Relaxed structures: R-3m CuAlO2(01-12) on I4/mmm Ca4P2O(001)

5 cells of CuAlO2(01-12) on 4 of Ca4P2O(001), with [20-2-1] along [1-10]; the film is strained by +0.0% and −3.6% in the plane and +1.8% along its normal. The learned potential PET-MAD placed the film on the substrate, for up to three pairs of terminations. DFT then relaxed up to 6 Å on each side of the interface, with the rest of the substrate held and the rest of the film rigid, and the same atoms of each slab alone.

The interface (40 Al, 48 Ca, 40 Cu, 92 O and 24 P atoms), relaxed in r2SCAN+rVV10:
244
Lattice="4.4829 4.4829 0 -8.9659 8.9659 0 0 0 53.76" pbc="T T F"
Ca 0.003 0.005 6.738
Ca -4.481 4.488 6.738
Ca 0.003 4.488 6.738
Ca -4.481 8.971 6.738
P 2.236 2.239 7.187
P -2.247 6.722 7.187
P 2.236 6.722 7.187
P -2.247 11.205 7.187
Ca -2.244 4.482 9.248
O -0.001 4.481 9.207
Ca 2.239 4.482 9.248
O 4.482 4.481 9.207
Ca -6.727 8.965 9.248
O -4.484 8.964 9.207
Ca -2.244 8.965 9.248
O -0.001 8.964 9.207
Ca -0.003 2.241 9.251
Ca -4.486 6.724 9.251
Ca -0.003 6.724 9.251
Ca -4.486 11.207 9.251
P -2.241 2.241 11.308
P 2.241 2.241 11.308
P -6.724 6.724 11.308
P -2.241 6.724 11.308
Ca 0 0 11.867
Ca -4.483 4.483 11.867
Ca 0 4.483 11.867
Ca -4.483 8.966 11.867
Ca -2.241 2.241 14.17
Ca 2.241 2.241 14.17
Ca -6.724 6.724 14.17
Ca -2.241 6.724 14.17
P 0 0 14.73
P -4.483 4.483 14.73
P 0 4.483 14.73
P -4.483 8.966 14.73
O -2.241 2.241 16.771
Ca 0 2.241 16.771
O 2.241 2.241 16.771
Ca -2.241 4.483 16.771
Ca 2.241 4.483 16.771
O -6.724 6.724 16.771
Ca -4.483 6.724 16.771
O -2.241 6.724 16.771
Ca 0 6.724 16.771
Ca -6.724 8.966 16.771
Ca -2.242 8.966 16.771
Ca -4.483 11.207 16.771
P 0 0 18.812
P -4.483 4.483 18.812
P 0 4.483 18.812
P -4.483 8.966 18.812
Ca -2.241 2.241 19.371
Ca 2.241 2.241 19.371
Ca -6.724 6.724 19.371
Ca -2.241 6.724 19.371
Ca 0 0 21.674
Ca -4.483 4.483 21.674
Ca 0 4.483 21.674
Ca -4.483 8.966 21.674
P -2.241 2.241 22.234
P 2.241 2.241 22.234
P -6.724 6.724 22.234
P -2.241 6.724 22.234
Ca -0.023 2.209 24.203
O -4.464 4.519 24.22
Ca -2.235 4.473 24.154
O -0.013 4.468 24.192
Ca 2.222 4.47 24.212
Ca 0.035 6.728 24.23
Ca -4.504 6.762 24.315
Ca -2.221 8.99 24.316
Ca -4.473 11.215 24.314
O -4.499 13.427 24.272
O -4.476 8.986 24.398
Ca -6.743 8.972 24.494
P 2.222 6.718 26.104
P -2.049 6.72 26.348
P -6.674 6.689 26.439
P 2.044 2.305 26.451
Ca -0.1 4.323 26.655
Ca -4.282 4.497 26.73
Ca 4.098 4.608 26.92
Ca -4.327 9.136 26.985
Cu -1.399 6.452 28.47
O -3.711 5.125 28.8
O 2.967 4.411 28.989
O -4.34 7.935 28.994
O -5.137 10.516 28.966
O -2.455 2.644 29.202
Al 2.418 2.675 29.422
Cu -3.489 11.142 29.505
Cu -0.801 3.171 29.631
Al -4.835 6.258 29.617
Cu -2.681 8.456 29.642
Al 1.583 5.464 29.669
Al 0.593 8.084 29.72
Al -5.662 8.96 29.74
Cu 0.058 0.425 29.791
O 0.886 3.715 30.015
O -0.129 6.353 30.047
O -7.211 9.949 30.129
O -6.362 7.266 30.173
O -1.064 9.04 30.256
O 2.813 2.846 31.375
O -4.367 6.418 31.432
O -3.503 3.741 31.501
O 1.89 5.538 31.475
O -5.255 9.111 31.505
Cu -0.942 1.613 32.048
Al 1.324 3.829 31.968
Al 0.345 6.506 31.985
Al -5.877 7.413 32.025
Al -0.52 9.215 32.031
Al -6.754 10.137 32
Cu -4.519 12.353 31.996
Cu -1.846 4.247 32.081
Cu -2.754 6.981 32.055
Cu -3.615 9.674 32.051
O 0.722 2.157 32.561
O -0.187 4.813 32.563
O -1.104 7.511 32.604
O -7.362 8.434 32.583
O -1.98 10.228 32.613
O 1.82 4.005 33.829
O -4.462 4.905 33.849
O 0.915 6.691 33.835
O -5.355 7.597 33.848
O -6.254 10.293 33.838
Al 1.221 2.317 34.417
Cu -1.915 2.764 34.415
Cu 3.464 4.557 34.415
Al 0.325 5.007 34.417
Cu -2.812 5.454 34.415
Al -0.572 7.697 34.417
Cu -3.708 8.143 34.415
Al -6.848 8.593 34.417
Al -1.468 10.386 34.417
Cu -4.605 10.833 34.415
O 0.614 0.628 34.971
O -0.283 3.317 34.971
O -1.179 6.007 34.971
O -2.076 8.697 34.971
O -2.973 11.387 34.971
O 1.652 2.455 36.263
O 0.756 5.144 36.263
O -5.52 6.041 36.263
O -0.141 7.834 36.263
O -6.417 8.731 36.263
Al 0.148 3.454 36.816
Cu -2.988 3.901 36.814
Cu 2.391 5.694 36.814
Al -0.748 6.144 36.816
Cu -3.885 6.59 36.814
Al -7.024 7.04 36.816
Al -1.645 8.833 36.816
Cu -4.782 9.28 36.814
Al -7.921 9.73 36.816
Cu -5.678 11.97 36.814
O -0.459 1.764 37.371
O -1.356 4.454 37.371
O -2.252 7.144 37.371
O -3.149 9.834 37.371
O -4.046 12.523 37.371
O 0.579 3.591 38.662
O -0.317 6.281 38.662
O -6.593 7.178 38.662
O -1.214 8.971 38.662
O -7.49 9.867 38.662
Al -0.028 1.901 39.216
Cu 2.215 4.141 39.214
Al -0.925 4.59 39.216
Cu -4.062 5.037 39.214
Cu 1.318 6.83 39.214
Al -1.821 7.28 39.216
Cu -4.958 7.727 39.214
Al -8.098 8.177 39.216
Al -2.718 9.97 39.216
Cu -5.855 10.417 39.214
O -1.532 2.901 39.77
O 3.847 4.694 39.77
O -2.429 5.591 39.77
O -3.326 8.28 39.77
O -4.222 10.97 39.77
O 0.403 2.038 41.061
O -0.494 4.728 41.061
O -1.39 7.418 41.061
O -7.667 8.314 41.061
O -2.287 10.107 41.061
Al -0.205 0.347 41.615
Cu 2.038 2.587 41.613
Al -1.101 3.037 41.615
Cu 1.141 5.277 41.613
Al -1.998 5.727 41.615
Cu -5.135 6.174 41.613
Cu 0.245 7.967 41.613
Al -2.894 8.417 41.615
Cu -6.031 8.864 41.613
Al -3.791 11.107 41.615
O -2.592 4.035 42.181
O 2.788 5.828 42.181
O -3.488 6.725 42.181
O -4.385 9.415 42.181
O -5.282 12.104 42.181
O 0.292 0.513 43.447
O -0.604 3.202 43.447
O -1.501 5.892 43.447
O -2.398 8.582 43.447
O -3.294 11.272 43.447
Al -1.185 1.515 44.026
Cu 1.037 3.747 43.996
Al -2.082 4.205 44.026
Cu 0.14 6.437 43.996
Al -2.978 6.895 44.026
Cu -6.136 7.333 43.996
Cu -0.756 9.126 43.996
Al -3.875 9.585 44.026
Cu -7.032 10.023 43.996
Al -4.772 12.274 44.026
O 2.684 4.298 44.542
O -3.592 5.195 44.542
O 1.787 6.988 44.542
O -4.489 7.885 44.542
O -5.386 10.574 44.542
O -0.74 1.663 45.922
O -1.636 4.353 45.922
O -2.533 7.043 45.922
O -3.429 9.733 45.922
O -4.326 12.422 45.922
Cu 0.938 2.219 46.438
Al -2.374 2.614 46.364
Al 3.006 4.407 46.364
Cu 0.041 4.909 46.438
Al -3.27 5.304 46.364
Cu -0.855 7.599 46.438
Al -4.167 7.994 46.364
Cu -7.131 8.495 46.438
Cu -1.752 10.289 46.438
Al -5.063 10.683 46.364
O 2.59 2.773 47.008
O 1.693 5.463 47.008
O -4.583 6.36 47.008
O 0.797 8.153 47.008
O -5.479 9.049 47.008

The strained slab of R-3m CuAlO2(01-12) alone (40 Al, 40 Cu and 80 O atoms), relaxed in r2SCAN+rVV10:
160
Lattice="4.4829 4.4829 0 -8.9659 8.9659 0 0 0 32" pbc="T T F"
O -2.505 2.578 7.006
O 2.875 4.371 7.006
O -3.401 5.268 7.006
O -4.298 7.957 7.006
O -5.195 10.647 7.006
Cu 0.04 0.437 7.589
Cu -0.856 3.127 7.589
Cu -1.753 5.817 7.589
Cu -2.65 8.506 7.589
Cu -3.546 11.196 7.589
Al 2.46 2.739 7.654
Al 1.563 5.429 7.654
Al -4.713 6.324 7.653
Al 0.667 8.118 7.654
Al -5.609 9.014 7.653
O 0.823 3.688 8.092
O -0.074 6.377 8.092
O -6.35 7.273 8.092
O -0.971 9.066 8.092
O -7.246 9.964 8.092
O 2.785 2.847 9.465
O -3.491 3.744 9.464
O 1.889 5.537 9.465
O -4.388 6.434 9.464
O -5.284 9.123 9.464
Cu -0.948 1.603 10.019
Al 1.274 3.838 9.986
Cu -1.844 4.293 10.019
Al 0.377 6.528 9.986
Cu -2.741 6.982 10.019
Al -5.899 7.424 9.986
Al -0.52 9.217 9.986
Cu -3.638 9.672 10.019
Al -6.796 10.114 9.986
Cu -4.535 12.361 10.019
O 0.696 2.151 10.565
O -0.201 4.841 10.566
O -1.098 7.531 10.566
O -7.374 8.427 10.566
O -1.995 10.22 10.566
O 1.794 4.011 11.827
O -4.482 4.907 11.827
O 0.897 6.7 11.827
O -5.379 7.597 11.827
O -6.275 10.287 11.827
Al 1.2 2.32 12.4
Cu -1.937 2.767 12.398
Cu 3.442 4.56 12.398
Al 0.303 5.01 12.4
Cu -2.834 5.456 12.398
Al -0.594 7.699 12.4
Cu -3.73 8.146 12.398
Al -6.87 8.596 12.4
Al -1.49 10.389 12.4
Cu -4.627 10.836 12.398
O 0.592 0.63 12.955
O -0.305 3.32 12.955
O -1.201 6.01 12.955
O -2.098 8.7 12.955
O -2.994 11.389 12.955
O 1.63 2.457 14.246
O 0.734 5.147 14.246
O -5.542 6.044 14.246
O -0.163 7.837 14.246
O -6.439 8.733 14.246
Al 0.126 3.456 14.8
Cu -3.01 3.903 14.797
Cu 2.369 5.696 14.797
Al -0.77 6.146 14.8
Cu -3.907 6.593 14.797
Al -1.667 8.836 14.8
Cu -4.803 9.283 14.797
Al -7.943 9.732 14.8
Al -2.563 11.526 14.8
Cu -5.7 11.972 14.797
O -0.481 1.767 15.354
O -1.378 4.457 15.354
O -2.274 7.146 15.354
O -3.171 9.836 15.354
O -4.068 12.526 15.354
O 0.557 3.594 16.645
O -0.339 6.284 16.645
O -6.615 7.18 16.645
O -1.236 8.973 16.645
O -7.512 9.87 16.645
Al -0.05 1.903 17.199
Cu 2.193 4.143 17.197
Al -0.947 4.593 17.199
Cu -4.083 5.04 17.197
Cu 1.296 6.833 17.197
Al -1.843 7.283 17.199
Cu -4.98 7.729 17.197
Al -8.119 8.179 17.199
Al -2.74 9.972 17.199
Cu -5.877 10.419 17.197
O -1.554 2.903 17.754
O 3.825 4.697 17.754
O -2.451 5.593 17.754
O -3.348 8.283 17.754
O -4.244 10.973 17.754
O 0.381 2.041 19.045
O -0.516 4.73 19.045
O -1.412 7.42 19.045
O -7.689 8.317 19.045
O -2.309 10.11 19.045
Al -0.227 0.35 19.599
Cu 2.016 2.59 19.596
Al -1.123 3.04 19.599
Cu 1.119 5.28 19.596
Al -2.02 5.73 19.599
Cu -5.157 6.176 19.596
Cu 0.223 7.969 19.596
Al -2.916 8.419 19.599
Cu -6.053 8.866 19.596
Al -3.813 11.109 19.599
O -2.614 4.037 20.164
O 2.766 5.831 20.164
O -3.51 6.727 20.164
O -4.407 9.417 20.164
O -5.303 12.107 20.164
O 0.27 0.515 21.43
O -0.626 3.205 21.43
O -1.523 5.895 21.43
O -2.42 8.584 21.43
O -3.316 11.274 21.43
Al -1.207 1.518 22.009
Cu 1.015 3.749 21.98
Al -2.104 4.207 22.009
Cu 0.119 6.439 21.98
Al -3 6.897 22.009
Cu -6.158 7.336 21.98
Cu -0.778 9.129 21.98
Al -3.897 9.587 22.009
Cu -7.054 10.025 21.98
Al -4.794 12.277 22.009
O 2.662 4.301 22.526
O -3.614 5.197 22.526
O 1.765 6.991 22.526
O -4.511 7.887 22.526
O -5.407 10.577 22.526
O -0.761 1.666 23.905
O -1.658 4.356 23.905
O -2.555 7.045 23.905
O -3.451 9.735 23.905
O -4.348 12.425 23.905
Al -2.396 2.616 24.347
Al 2.984 4.41 24.347
Al -3.292 5.306 24.347
Al -4.189 7.996 24.347
Al -5.085 10.686 24.347
Cu 0.916 2.222 24.421
Cu 0.019 4.912 24.421
Cu -0.877 7.601 24.421
Cu -7.153 8.498 24.421
Cu -1.774 10.291 24.421
O 2.568 2.776 24.991
O 1.671 5.466 24.991
O -4.605 6.362 24.991
O 0.775 8.155 24.991
O -5.501 9.052 24.991
